Relaxed point defects in Co6GeSi (P4/mmm)

Each is one defect in a periodic cell, named by the atoms that it adds and removes. Nearby atoms may have rearranged, and its site needn't be the most stable one. Unless it was free, the lattice is the bulk crystal's, which may come from another functional.

Zn in place of one Si atom (Co48Ge8Si7Zn, net moment 71.9 μB), relaxed in r2SCAN:
64
Lattice="0 7.9013 -5.6324 7.9013 0 -5.6324 0 -7.9013 -5.6324" pbc="T T T"
Co 5.93 -1.973 -14.079
Ge 3.958 -0.001 -14.083
Co 5.93 1.977 -14.08
Co 4.002 1.978 -12.667
Co 5.926 -3.941 -12.635
Co 3.963 -1.977 -12.635
Co 7.897 -1.97 -12.636
Co 5.933 -0.006 -12.636
Co 5.933 3.961 -12.636
Co 7.898 5.925 -12.636
Co 3.954 -3.949 -11.263
Si 5.931 -1.973 -11.263
Co 0.015 0.013 -11.264
Co 3.944 0.012 -11.263
Zn 1.978 1.977 -11.264
Si 5.94 1.977 -11.263
Co 3.945 3.943 -11.264
Si 5.931 5.929 -11.263
Co 7.858 -5.923 -9.859
Co 5.926 -3.941 -9.891
Co 3.963 -1.977 -9.891
Co 7.897 -1.97 -9.891
Co 1.98 -0.045 -9.859
Co 5.933 -0.006 -9.891
Co 4.001 1.978 -9.86
Co 5.933 3.961 -9.892
Co 7.897 5.925 -9.891
Ge 0.001 -3.945 -8.45
Ge 3.957 -3.946 -8.451
Co 1.979 1.977 -8.467
Co 1.979 -5.924 -8.427
Co 1.979 -1.973 -8.447
Co 5.93 -1.973 -8.447
Ge 0.001 -0.001 -8.444
Ge 3.958 0 -8.444
Co 5.929 1.978 -8.447
Ge 0.002 3.956 -8.444
Ge 3.957 3.955 -8.444
Co 1.979 5.928 -8.447
Co 1.98 -3.901 -7.035
Co 3.963 -1.97 -7.003
Co 1.979 0.008 -7.001
Co 5.926 -0.005 -7.003
Co 0.01 1.977 -7.001
Co 3.948 1.977 -7.001
Co 7.858 1.978 -7.035
Co 1.979 3.946 -7.001
Co 1.98 7.856 -7.035
Co 0.014 -3.959 -5.631
Si 1.979 -1.963 -5.631
Co 0.004 0.003 -5.631
Co 3.954 0.002 -5.631
Si 1.979 1.978 -5.63
Si 5.919 1.977 -5.631
Co 0.004 3.952 -5.631
Si 1.979 5.918 -5.631
Co 3.963 -1.97 -4.259
Co 1.979 0.008 -4.26
Co 5.927 -0.005 -4.259
Co 0.01 1.977 -4.261
Co 3.948 1.977 -4.261
Co 1.979 3.946 -4.261
Co 1.98 -3.901 -4.227
Ge 0.001 -0.001 -2.818
